Relaxed surfaces of In3SbTe2 (Immm)

Miller indices refer to the conventional cell with roughly a = 4.5 Å, b = 6.3 Å, c = 13.0 Å. A slab's termination, or an adsorbate's site, needn't be the most stable one. Unless it was free, the lattice is the bulk crystal's, which may come from another functional.

A (031) slab (36 In, 12 Sb and 24 Te atoms), relaxed in r2SCAN+rVV10:
72
Lattice="8.6874 0 0 2.1718 19.8294 0 0 0 26.3942" pbc="T T F"
In 2.173 19.71 7.251
Te 4.322 17.454 7.375
Te 8.712 17.455 7.377
In 6.515 15.43 8.04
In 2.173 15.521 8.028
Sb 4.311 13.333 8.144
Sb 8.717 13.333 8.144
Te 4.343 9.113 8.622
Te 8.677 9.11 8.624
In 2.169 11.274 8.64
In 6.514 11.336 8.63
Te 8.679 4.679 9.249
Te 4.334 4.693 9.284
In 2.171 6.967 9.369
In 6.506 6.954 9.377
In 2.158 2.612 9.96
In 6.52 2.612 9.955
Sb 4.337 0.512 10.215
In 4.365 18.262 10.225
In 8.656 18.264 10.226
Sb 8.683 0.501 10.337
Te 2.179 16.094 10.912
Te 6.521 16.085 10.909
In 4.334 13.86 11.044
In 8.699 13.861 11.043
Te 2.167 11.595 11.571
Te 6.514 11.603 11.567
In 4.346 9.411 11.661
In 8.681 9.408 11.662
In 4.339 5.322 12.293
In 8.687 5.323 12.268
Sb 2.168 7.445 12.337
Sb 6.511 7.438 12.342
Te 2.158 3.204 12.834
Te 6.523 3.199 12.831
In 4.345 0.931 13.11
In 8.686 0.945 13.285
Te 4.357 18.502 13.56
Te 8.68 18.507 13.563
Sb 4.347 14.261 14.057
Sb 8.692 14.267 14.052
In 2.177 16.383 14.101
In 6.516 16.383 14.127
In 2.169 12.295 14.733
In 6.522 12.298 14.732
Te 4.348 10.111 14.823
Te 8.689 10.103 14.828
In 2.181 7.845 15.35
In 6.504 7.845 15.351
Te 4.337 5.612 15.483
Te 8.681 5.62 15.486
Sb 4.348 1.375 16.058
Sb 8.694 1.364 16.179
In 2.15 3.444 16.169
In 6.547 3.442 16.168
In 4.357 19.094 16.434
In 8.683 19.094 16.439
In 4.344 14.739 17.026
In 8.696 14.752 17.017
Te 2.182 17.013 17.11
Te 6.524 17.026 17.145
In 4.346 10.431 17.754
In 8.689 10.37 17.764
Te 2.172 12.593 17.772
Te 6.525 12.596 17.77
Sb 2.204 8.373 18.25
Sb 6.486 8.372 18.25
In 4.343 6.185 18.366
In 8.688 6.275 18.354
Te 2.194 4.252 19.019
Te 6.49 4.25 19.017
In 4.342 1.996 19.143

A (112) slab (30 In, 10 Sb and 20 Te atoms), relaxed in r2SCAN+rVV10:
60
Lattice="7.5282 0 0 2.436 14.777 0 0 0 29.8951" pbc="T T F"
Sb 8.391 12.379 7.075
In 5.094 6.927 7.567
Te 1.575 0.987 8.06
In 6.284 13.968 8.125
Te 2.499 8.585 8.23
In 6.256 2.718 8.702
In 7.649 10.286 8.909
Te 3.644 4.591 9.098
In 2.346 13.626 9.259
Te 4.745 11.858 9.378
In 1.355 6.387 9.803
Sb 6.337 7.916 10.275
Sb 5.165 0.377 10.439
In 2.652 2.132 10.629
In 3.753 9.435 10.801
Te 7.642 3.841 11.265
Te 8.783 11.238 11.491
In 5.009 5.477 11.681
In 6.164 12.883 11.837
Te 2.484 7.225 12.404
Te 3.695 14.63 12.384
In 6.294 1.594 12.868
In 7.44 8.958 12.851
Sb 3.783 3.178 13.326
Sb 4.977 10.557 13.443
In 1.359 4.847 13.966
In 2.628 12.336 14.036
Te 6.354 6.587 14.442
Te 7.554 13.956 14.481
In 2.551 0.892 14.948
In 3.769 8.281 14.948
Te 7.512 2.605 15.414
Te 8.712 9.974 15.453
In 4.91 4.226 15.859
In 6.178 11.714 15.929
Sb 2.561 6.004 16.452
Sb 3.755 13.383 16.569
In 6.336 0.191 17.027
In 7.626 7.604 17.044
Te 3.842 1.931 17.511
Te 5.054 9.336 17.491
In 1.373 3.678 18.059
In 2.529 11.084 18.214
Te 6.283 5.323 18.404
Te 7.424 12.72 18.63
In 3.784 7.126 19.094
In 4.886 14.429 19.266
Sb 7.465 1.407 19.456
Sb 8.729 8.645 19.62
In 6.183 10.174 20.092
Te 2.793 4.704 20.517
In 5.191 2.936 20.636
Te 3.894 11.97 20.797
In 7.417 6.276 20.986
In 8.809 13.843 21.193
Te 5.038 7.976 21.665
Te 3.527 0.798 21.835
In 1.254 2.593 21.77
In 2.444 9.635 22.328
Sb 6.675 4.182 22.821

A (110) slab (12 In, 4 Sb and 8 Te atoms), relaxed in r2SCAN+rVV10 with the first 12 atoms held:
24
Lattice="7.4882 0 0 -3.7441 6.5311 0 0 0 26.7238" pbc="T T F"
Sb 2.484 0 10.708
Te -1.26 2.244 10.708
Te 2.484 4.287 10.708
In 4.969 0 12.477
In 1.224 2.073 12.477
In -2.52 4.458 12.477
Sb 7.453 0 14.246
Te 3.709 2.244 14.246
Te -0.035 4.287 14.246
In 2.449 0 16.016
In 6.193 2.073 16.016
In 2.449 4.458 16.016
Te 0.514 2.016 6.881
Te 4.258 4.515 6.881
In 2.896 2.519 8.317
In -0.848 4.012 8.317
Sb 4.286 0 8.45
In 7.41 0 8.96
Sb 4.873 0 17.752
Te 1.24 2.252 17.781
Te 4.984 4.28 17.781
In 7.414 0 19.517
In 3.724 2.123 19.704
In -0.02 4.408 19.704

A (031) slab (18 In, 6 Sb and 12 Te atoms), relaxed in r2SCAN+rVV10 with the first 14 atoms held:
36
Lattice="4.3437 0 0 2.1718 19.8294 0 0 0 26.0491" pbc="T T F"
In 4.344 13.845 10.843
Te 2.172 11.628 11.188
In 4.344 9.44 11.529
Sb 2.172 7.392 11.847
In 4.344 5.343 12.166
Te 2.172 3.155 12.507
In 4.344 0.938 12.852
Te 4.344 18.55 13.197
In 2.172 16.363 13.538
Sb 4.344 14.314 13.856
In 2.172 12.265 14.175
Te 4.344 10.078 14.516
In 2.172 7.861 14.861
Te 4.344 5.644 15.206
Te 4.343 17.373 6.998
In 2.171 15.499 7.652
Sb 4.346 13.325 7.915
In 2.173 11.272 8.232
Te 4.348 9.087 8.357
In 2.173 6.935 8.923
Te 4.341 4.694 9.009
In 2.171 2.629 9.595
In 4.342 18.315 9.73
Sb 4.342 0.505 9.948
Te 2.177 16.092 10.535
Sb 4.345 1.32 15.813
In 2.173 3.43 15.763
In 4.346 19.03 16.072
In 4.344 14.777 16.782
Te 2.175 17.006 16.761
Te 2.17 12.61 17.386
In 4.344 10.473 17.452
Sb 2.171 8.416 17.795
In 4.345 6.347 18.08
Te 2.169 4.207 18.695
In 4.341 1.958 18.875

A (101) slab (12 In, 4 Sb and 8 Te atoms), relaxed in r2SCAN+rVV10 with the first 8 atoms held:
24
Lattice="6.0997 0 0 -3.0498 6.8828 0 0 0 29.4742" pbc="T T F"
Te 0 0.073 12.708
In 0 6.794 12.654
Sb 0 4.142 14.061
In 3.05 4.142 14.061
Te 3.05 1.327 15.414
In 0 1.489 15.467
In 0 5.424 16.776
Te 3.05 5.585 16.83
Te 3.05 3.934 7.059
In 0 4.007 7.421
Te 0 1.256 8.506
In 3.05 1.426 8.651
In 3.05 5.396 9.753
Sb 0 5.539 9.951
Te 3.05 2.709 11.323
In 0 2.798 11.278
Sb 0 2.755 18.17
In 3.05 2.841 18.288
Te 0 6.819 19.525
In 0 0.255 19.847
In 0 3.885 20.857
Te 3.05 4.358 21.006
In 3.05 1.549 22.112
Sb 0 1.502 22.516

A (001) slab (6 In, 2 Sb and 4 Te atoms), relaxed in r2SCAN+rVV10:
12
Lattice="4.3437 0 0 0 6.0997 0 0 0 25.3588" pbc="T T F"
Te 2.172 0 7.057
In 2.172 3.05 7.616
In 0 0 9.092
Sb 0 3.05 9.615
Te 2.172 0 11.579
In 2.172 3.05 11.672
In 0 0 13.687
Te 0 3.05 13.78
Sb 2.172 0 15.743
In 2.172 3.05 16.267
In 0 0 17.743
Te 0 3.05 18.302

A (215) slab (42 In, 14 Sb and 28 Te atoms), relaxed in r2SCAN+rVV10 with the first 30 atoms held:
84
Lattice="11.4493 0 0 -5.0487 18.7656 0 0 0 25.6156" pbc="T T F"
In 1.666 1.375 10.865
In -0.858 10.758 10.865
Sb 0.737 8.235 11.197
Sb -1.788 17.618 11.197
In 2.332 5.713 11.529
In -0.193 15.096 11.529
Te 4.006 3.114 11.775
Te 1.482 12.497 11.775
In 5.698 0.499 12.002
In 3.174 9.882 12.002
Te 4.866 7.267 12.23
Te 2.342 16.65 12.23
In 6.541 4.669 12.475
In 4.017 14.052 12.475
Sb 8.136 2.147 12.808
Sb 5.611 11.529 12.808
In 7.206 9.007 13.14
In 4.682 18.39 13.14
Te 8.881 6.408 13.386
Te 6.357 15.791 13.386
In -0.876 3.794 13.613
In -3.401 13.176 13.613
Te 0.816 1.179 13.84
Te -1.709 10.562 13.84
In -0.034 7.963 14.086
In -2.558 17.346 14.086
Sb 1.561 5.441 14.419
Sb -0.964 14.823 14.419
In 3.156 2.918 14.751
In 0.631 12.301 14.751
In -4.773 18.678 6.991
Te -0.512 6.5 7.181
Te -3.066 16.037 7.186
In -1.368 13.658 7.911
Sb 2.552 1.776 8.02
In 1.117 4.306 7.982
Sb 0.105 11.065 8.064
Te 0.961 15.364 8.213
In 1.485 8.357 8.371
In -0.934 17.721 8.396
Te 3.412 5.971 8.455
Te 6.644 0.713 8.791
Te 4.137 10.03 8.821
In 4.939 3.289 8.906
In 2.39 12.652 8.886
In 5.75 7.556 9.481
In 3.184 16.874 9.453
Sb 7.327 4.987 9.562
Sb 4.788 14.31 9.564
In 6.288 11.728 9.941
Te 5.58 18.622 9.949
In 8.776 2.392 9.958
In -1.622 6.631 9.962
Te 8.143 9.242 10.025
In -4.133 15.967 10.011
Te -2.547 13.315 10.617
Te -0.065 3.942 10.652
Te 4.844 0.361 14.998
Te 2.362 9.734 14.964
Te 5.604 4.434 15.591
In 1.382 16.474 15.605
In 7.459 1.948 15.675
In 3.919 7.044 15.653
In 4.971 11.284 15.658
Te 3.118 13.82 15.666
In 7.997 6.12 16.135
Sb 6.42 8.689 16.054
Sb 3.911 18.132 16.052
In 5.515 15.568 16.162
In -0.093 1.023 16.73
In -2.641 10.387 16.71
Te 9.609 3.646 16.795
Te 7.103 12.963 16.824
In 0.813 5.319 17.245
Te -1.114 7.705 17.161
In -1.817 14.72 17.22
Te -3.712 17.077 17.402
Sb 2.193 2.611 17.552
In 1.181 9.37 17.634
Sb -0.254 11.9 17.595
In 3.666 0.018 17.704
Te 2.809 7.176 18.434
Te 0.315 16.405 18.429
In 2.022 13.763 18.625

A (101) slab (24 In, 8 Sb and 16 Te atoms), relaxed in r2SCAN+rVV10 with the first 20 atoms held:
48
Lattice="6.0997 0 0 0 13.7656 0 0 0 30.8271" pbc="T T F"
Te 3.05 2.698 12.645
Te 0 9.58 12.645
In 0 2.859 12.698
In 3.05 9.742 12.698
In 0 6.794 14.007
In 3.05 13.677 14.007
Te 0 0.073 14.061
Te 3.05 6.956 14.061
Sb 0 4.142 15.414
In 3.05 4.142 15.414
In 0 11.024 15.414
Sb 3.05 11.024 15.414
Te 3.05 1.327 16.766
In 0 1.489 16.82
Te 0 8.21 16.766
In 3.05 8.371 16.82
In 0 5.424 18.129
In 3.05 12.306 18.129
Te 3.05 5.585 18.182
Te 0 12.468 18.182
Sb 3.05 13.545 7.013
In 0 13.528 7.373
Te 3.05 3.992 8.33
Te 0 10.724 8.458
In 0 4.045 8.69
In 3.05 11.156 8.675
In 3.05 1.257 9.551
Te 3.05 8.305 9.884
Te 0 1.338 10.009
In 0 8.225 10.046
In 3.05 5.436 10.981
Sb 0 5.538 11.25
In 0 12.296 11.252
Sb 3.05 12.412 11.33
Sb 0 2.754 19.497
In 3.05 2.87 19.575
Sb 3.05 9.628 19.577
In 0 9.73 19.846
Te 3.05 0.062 20.818
In 3.05 6.94 20.781
Te 0 6.861 20.943
In 0 0.143 21.276
In 3.05 11.121 22.137
In 0 4.01 22.152
Te 3.05 4.441 22.369
Te 0 11.174 22.497
In 3.05 1.637 23.454
Sb 0 1.621 23.814

A (215) slab (21 In, 7 Sb and 14 Te atoms), relaxed in r2SCAN+rVV10 with the first 16 atoms held:
42
Lattice="9.7164 0 0 2.9745 11.0561 0 0 0 25.2833" pbc="T T F"
In 2.891 9.299 10.724
Te 5.835 10.241 10.97
In 5.825 0.139 11.197
Te 8.79 1.094 11.424
In 2.018 2.036 11.67
Sb 4.868 2.921 12.002
In 7.718 3.805 12.335
Te 10.663 4.748 12.581
In 3.911 5.702 12.808
Te 6.875 6.657 13.035
In 9.82 7.599 13.281
Sb 2.954 8.484 13.613
In 5.804 9.368 13.946
Te 8.748 10.31 14.191
In 8.738 0.209 14.419
Te 1.986 1.163 14.646
Sb 6.996 8.845 6.86
Te 6.273 1.647 7.582
Te 2.828 10.164 7.812
In 9.437 9.875 7.872
In 5.67 11.038 8.092
In 8.959 1.893 8.575
Sb 2.052 2.781 8.725
In 4.941 3.745 9.264
Te 7.831 4.772 9.357
In 6.933 7.594 9.479
In 10.816 5.628 9.589
Te 4.084 6.626 9.764
Sb 9.73 8.426 10.363
In 4.915 2.087 15.24
Sb 7.814 3 15.279
In 10.679 4.002 15.465
In 6.849 5.77 15.806
Te 3.851 4.798 15.947
Te 9.781 6.685 16.396
In 2.952 7.684 16.418
Sb 5.907 8.37 16.795
In 8.663 9.539 17.054
In 1.91 0.034 17.523
Te 11.517 10.25 17.539
Te 4.783 1.103 18.038
In 7.715 2.102 18.26

A (125) slab (18 In, 6 Sb and 12 Te atoms), relaxed in r2SCAN+rVV10 with the first 14 atoms held:
36
Lattice="9.7164 0 0 -3.9109 9.8682 0 0 0 26.3253" pbc="T T F"
In 4.786 9.491 11.309
Te 6.856 4.602 11.427
Te -1.986 8.746 11.936
In 0.084 3.857 12.054
Sb 2.934 3.075 12.584
In 0.978 8.009 12.584
In 5.784 2.292 13.114
Te 3.943 7.272 13.232
Te 8.728 1.547 13.741
In 6.887 6.527 13.859
In 1.976 0.81 14.389
Sb 0.021 5.744 14.389
In 2.871 4.962 14.919
Te 4.941 0.073 15.037
In 0.174 0.023 7.24
Te -0.668 9.378 7.769
In 1.964 8.351 8.742
In 6.801 2.718 8.934
Sb 4.846 7.588 8.974
In -1.88 7.035 9.449
Te 0.079 1.952 9.663
Te 0.938 5.98 10.044
In 2.958 1.104 10.243
Sb 5.877 0.43 10.897
In 3.904 5.494 10.894
Te 5.863 4.207 15.483
Sb -2.942 8.446 16.006
In -0.979 3.342 16.083
In 3.903 9.116 16.155
In 0.048 7.728 16.746
Te 2.076 2.853 16.877
Te 2.767 6.758 17.321
In 4.884 1.768 17.49
Sb 7.91 1.403 18.104
In 1.051 0.476 18.181
Te -0.296 9.434 19.127

A (215) slab (21 In, 7 Sb and 14 Te atoms), relaxed in r2SCAN+rVV10 with the first 16 atoms held:
42
Lattice="9.7164 0 0 2.9745 11.0561 0 0 0 25.3883" pbc="T T F"
Te 5.877 1.024 10.619
In 8.822 1.966 10.865
Sb 1.955 2.851 11.197
In 4.805 3.736 11.529
Te 7.75 4.678 11.775
In 10.715 5.633 12.002
Te 3.963 6.587 12.23
In 6.907 7.529 12.475
Sb 9.757 8.414 12.808
In 2.891 9.299 13.14
Te 5.835 10.241 13.386
In 5.825 0.139 13.613
Te 8.79 1.094 13.84
In 2.018 2.036 14.086
Sb 4.868 2.921 14.419
In 7.718 3.805 14.751
In 0.142 0.228 6.999
Te 3.135 1.186 7.185
In 5.868 2.205 7.897
Sb 8.762 2.964 8.019
Te 4.833 4.885 8.307
In 2.02 3.677 8.383
Te 10.778 6.637 8.804
In 7.802 5.63 8.893
In 3.919 7.464 9.469
Sb 6.79 8.386 9.56
In 2.92 0.176 10.027
In 9.669 9.118 9.965
Te 2.888 10.248 9.966
Te 10.633 4.781 14.965
Te 6.895 6.571 15.62
In 3.924 5.621 15.665
In 9.766 7.717 15.677
Sb 2.938 8.481 16.039
In 5.853 9.309 16.145
In 8.711 0.173 16.713
Te 8.72 10.253 16.78
In 4.76 2.155 17.243
Te 1.981 0.872 17.271
Sb 7.848 2.813 17.544
In 0.962 3.54 17.638
Te 3.505 4.572 18.435
